Relaxed surfaces of LaTcAlO5 (C2/c)

Miller indices refer to the conventional cell with roughly a = 6.8 Å, b = 9.2 Å, c = 7.3 Å, beta = 114.5°. A slab's termination, or an adsorbate's site, needn't be the most stable one. Unless it was free, the lattice is the bulk crystal's, which may come from another functional.

A (100) slab (8 Al, 8 La, 40 O and 8 Tc atoms), relaxed in r2SCAN:
64
Lattice="7.2572 0 0 0 9.1071 0 0 0 27.2316" pbc="T T F"
O 6.734 3.977 8.138
O 3.106 5.132 8.138
O 1.904 1.986 8.414
O 5.531 7.122 8.415
O 4.194 0.649 8.757
La 4.309 3.219 8.847
La 0.68 5.89 8.847
O 0.565 8.46 8.754
Al 0.462 2.826 9.019
Al 4.09 6.282 9.02
Tc 2.314 0.201 9.082
Tc 5.942 8.907 9.082
O 6.515 1.702 9.661
O 2.885 7.407 9.662
O 1.177 3.939 10.218
O 4.802 5.168 10.219
O 1.993 0.604 10.941
O 5.624 8.503 10.941
O 4.085 2.692 11.308
O 0.455 6.413 11.308
La 6.389 1.508 12.08
Al 2.797 1.759 12.054
O 6.374 3.871 12.12
Tc 4.559 4.546 12.08
Tc 0.93 4.559 12.08
O 2.745 5.234 12.121
Al 6.424 7.346 12.055
La 2.756 7.598 12.081
O 1.462 2.686 12.729
O 5.088 6.42 12.73
O 3.56 0.63 13.176
O 7.189 8.474 13.176
O 4.295 3.92 14.056
O 0.667 5.184 14.055
O 6.396 1.867 14.502
O 2.765 7.239 14.502
O 1.482 0.68 15.111
O 5.11 8.425 15.112
Tc 3.297 0.006 15.152
Al 5.06 2.792 15.177
La 1.471 3.044 15.151
La 5.095 6.061 15.152
Al 1.43 6.313 15.178
Tc 6.926 9.099 15.151
O 3.772 1.86 15.924
O 0.142 7.246 15.924
O 5.861 3.949 16.291
O 2.234 5.158 16.291
O 6.682 0.615 17.012
O 3.051 8.493 17.013
O 1.342 2.853 17.57
O 4.969 6.255 17.57
Tc 5.542 4.354 18.149
Tc 1.913 4.754 18.15
Al 0.137 1.729 18.211
Al 3.765 7.38 18.213
La 3.547 1.336 18.385
La 7.176 7.773 18.385
O 3.662 3.906 18.478
O 0.033 5.202 18.474
O 5.953 2.569 18.817
O 2.323 6.54 18.818
O 1.121 0.578 19.094
O 4.75 8.53 19.094

A (100) slab (8 Al, 8 La, 40 O and 8 Tc atoms), relaxed in r2SCAN with the first 32 atoms held:
64
Lattice="7.2572 0 0 0 9.1071 0 0 0 29.8185" pbc="T T F"
O 7.004 3.975 12.21
O 3.375 5.132 12.21
O 1.798 1.88 12.71
O 5.427 7.227 12.71
Tc 2.297 0 13.361
Tc 5.925 0 13.361
O 4.111 0.665 13.361
Al 0.483 2.854 13.361
La 4.111 3.053 13.361
La 0.483 6.054 13.361
Al 4.111 6.253 13.361
O 0.483 8.442 13.361
O 6.424 1.88 14.013
O 2.796 7.227 14.013
O 1.219 3.975 14.512
O 4.847 5.132 14.512
O 2.043 0.579 15.306
O 5.672 8.528 15.306
O 4.095 2.674 15.806
O 0.466 6.433 15.806
La 6.408 1.5 16.457
Al 2.779 1.7 16.457
O 6.408 3.888 16.457
Tc 0.965 4.554 16.457
Tc 4.594 4.554 16.457
O 2.779 5.219 16.457
Al 6.408 7.407 16.457
La 2.779 7.607 16.457
O 1.464 2.674 17.109
O 5.092 6.433 17.109
O 3.516 0.579 17.609
O 7.144 8.528 17.609
O 4.451 0.567 9.419
O 0.821 8.541 9.419
O 6.866 2.581 9.688
O 3.237 6.527 9.688
O 1.906 3.903 10.033
O 5.535 5.204 10.033
La 1.991 1.331 10.167
La 5.62 7.777 10.166
Al 5.432 1.724 10.293
Tc 0.028 4.366 10.343
Tc 3.656 4.742 10.343
Al 1.803 7.384 10.293
O 4.228 2.847 10.938
O 0.599 6.26 10.939
O 6.166 0.615 11.483
O 2.537 8.493 11.482
O 4.354 3.939 18.336
O 0.725 5.169 18.336
O 6.291 1.707 18.879
O 2.663 7.401 18.88
Tc 3.234 0.188 19.476
Al 5.088 2.83 19.526
Al 1.458 6.278 19.526
Tc 6.863 8.919 19.476
La 1.27 3.224 19.653
La 4.899 5.885 19.651
O 1.355 0.651 19.785
O 4.984 8.457 19.785
O 3.653 1.974 20.13
O 0.025 7.134 20.131
O 6.069 3.987 20.399
O 2.439 5.12 20.399

A (110) slab (12 Al, 12 La, 60 O and 12 Tc atoms), relaxed in r2SCAN:
96
Lattice="7.2572 0 0 2.6635 11.013 0 0 0 29.7494" pbc="T T F"
O 4.986 2.478 7.93
O 6.317 7.985 7.93
O 1.163 0.579 8.065
La 4.567 4.609 8.122
O 2.494 6.086 8.065
La 5.899 10.116 8.122
O 2.091 3.442 8.683
O 3.423 8.948 8.683
Al 1.442 5.033 8.967
Al 2.774 10.54 8.967
O 6.979 5.303 9.137
O 8.31 10.81 9.137
O 3.293 0.971 9.585
Tc 1.541 1.81 9.604
O 4.625 6.478 9.585
Tc 2.872 7.316 9.604
Tc 5.092 1.73 9.692
Tc 6.423 7.236 9.692
O 6.942 2.357 9.905
O 8.273 7.863 9.905
O 4.571 3.623 10.375
O 5.903 9.129 10.375
O 2.196 5.42 10.652
O 3.528 10.927 10.652
Al 3.133 4.025 11.313
Al 4.464 9.531 11.313
O 1.889 2.794 11.414
La 6.782 4.222 11.448
O 3.221 8.301 11.414
La 8.113 9.728 11.448
O 4.971 1.03 11.67
O 6.303 6.537 11.67
O 3.708 4.459 12.928
O 5.04 9.966 12.927
La 1.71 1.229 13.203
La 3.041 6.735 13.203
Al 5.501 1.37 13.283
O 6.783 2.589 13.276
Al 6.833 6.876 13.283
O 8.115 8.095 13.276
O 7.662 5.35 13.656
O 8.993 10.857 13.656
O 4.135 1.863 14.291
O 5.466 7.37 14.291
O 1.814 3.121 14.645
O 3.146 8.628 14.645
Tc 3.629 3.765 14.875
Tc 7.257 3.765 14.875
Tc 4.96 9.272 14.875
Tc 8.589 9.272 14.875
O 5.443 4.41 15.104
O 6.775 9.916 15.104
O 1.791 0.161 15.459
O 3.123 5.668 15.459
O 6.853 2.181 16.093
O 8.185 7.687 16.093
Al 0.424 0.655 16.467
La 4.216 0.796 16.547
O 7.731 4.942 16.473
Al 1.756 6.161 16.467
La 5.547 6.302 16.547
O 9.063 10.449 16.473
O 3.549 3.072 16.822
O 4.881 8.578 16.822
O 0.954 0.994 18.08
O 2.286 6.501 18.08
La 7.732 3.309 18.302
O 5.368 4.737 18.335
La 9.065 8.816 18.302
O 6.7 10.243 18.335
Al 4.124 3.506 18.437
Al 5.456 9.013 18.437
O 5.061 2.111 19.097
O 6.393 7.617 19.097
O 2.686 3.908 19.374
O 4.018 9.415 19.374
O 7.573 5.174 19.844
O 8.905 10.681 19.844
Tc 4.385 0.215 20.145
Tc 0.834 0.295 20.057
Tc 5.717 5.721 20.145
Tc 2.166 5.801 20.057
O 2.633 1.053 20.164
O 3.964 6.56 20.164
O 7.536 2.228 20.612
O 8.867 7.734 20.612
Al 5.815 2.498 20.783
Al 7.147 8.004 20.783
O 5.166 4.089 21.066
O 6.498 9.596 21.066
La 2.69 2.922 21.628
La 4.022 8.428 21.628
O 4.763 1.445 21.684
O 6.095 6.952 21.684
O 2.272 5.053 21.82
O 3.603 10.559 21.82

A (11-1) slab (12 Al, 12 La, 60 O and 12 Tc atoms), relaxed in r2SCAN with the first 44 atoms held:
96
Lattice="7.7104 0 0 -3.3867 10.8126 0 0 0 30.8179" pbc="T T F"
Tc 5.549 2.264 12.311
Tc 3.855 7.671 12.311
La 0.612 0.215 12.729
La -1.081 5.622 12.729
O 4.468 0.919 13.179
O 2.774 6.325 13.179
O 4.728 3.841 13.334
O 3.035 9.247 13.334
O 6.96 2.017 13.77
O 0.873 4.51 13.762
O 5.266 7.424 13.77
O -0.82 9.916 13.762
O 1.976 1.915 13.93
O 0.282 7.322 13.93
Al 0.612 2.91 14.454
Al -1.081 8.317 14.454
Tc 3.387 0.693 14.765
Tc 1.693 6.1 14.765
Al 4.468 3.883 15.076
Al 2.774 9.289 15.076
O 3.104 4.878 15.601
O 1.411 10.284 15.601
O 4.207 2.283 15.768
O 5.831 4.775 15.76
O 2.514 7.69 15.768
O 4.138 10.182 15.76
O 0.352 2.952 16.196
O -1.342 8.358 16.196
O 2.306 0.468 16.351
O 0.612 5.874 16.351
La 6.161 1.171 16.801
La 4.468 6.578 16.801
Tc -0.469 4.529 17.22
Tc -2.162 9.935 17.22
La 2.306 2.48 17.639
La 0.612 7.886 17.639
O 6.161 3.183 18.089
O 4.468 8.589 18.089
O 0.404 0.699 18.244
O -1.289 6.105 18.244
O 4.26 1.368 18.672
O 0.942 4.282 18.679
O 2.566 6.774 18.672
O -0.751 9.688 18.679
La 4.584 3.158 8.321
La 2.891 8.564 8.321
O 2.921 1.828 8.402
O 1.228 7.234 8.402
O 6.751 2.231 8.904
O 5.057 7.638 8.904
O -1.411 4.966 9.001
O -3.104 10.372 9.001
O 3.6 4.979 9.276
O 1.906 10.385 9.276
Al 6.684 0.602 9.575
Al 4.991 6.008 9.575
Tc -0.099 3.765 9.865
Tc -1.793 9.172 9.865
Al 2.636 1.586 10.078
Al 0.943 6.992 10.078
O 1.348 2.629 10.704
O -0.345 8.035 10.704
O 4.101 2.411 10.809
O 0.744 5.391 10.785
O 2.408 7.817 10.809
O -0.949 10.797 10.785
O 6.48 0.761 11.332
O 4.786 6.167 11.332
O -1.137 3.636 11.378
O -2.83 9.043 11.378
La 2.832 4.404 11.697
La 1.138 9.81 11.697
O 3.64 4.127 19.027
O 1.947 9.533 19.028
Al 2.292 5.198 19.4
Al 0.598 10.604 19.4
Tc 5.154 2.975 19.744
Tc 3.461 8.381 19.744
Al 0.185 0.713 19.961
Al -1.508 6.12 19.961
O 1.607 1.711 20.38
O 6.644 1.824 20.449
O -0.086 7.117 20.38
O 4.951 7.23 20.45
O 6.126 4.518 20.611
O 4.433 9.924 20.612
O 1.782 5.334 21.092
O 0.088 10.74 21.092
La 0.348 3.472 21.465
La -1.346 8.878 21.466
O 4.462 2.739 21.661
O 2.769 8.145 21.661
Tc 3.022 1.734 21.785
Tc 1.329 7.14 21.785
O 1.751 2.228 22.948
O 0.057 7.634 22.948
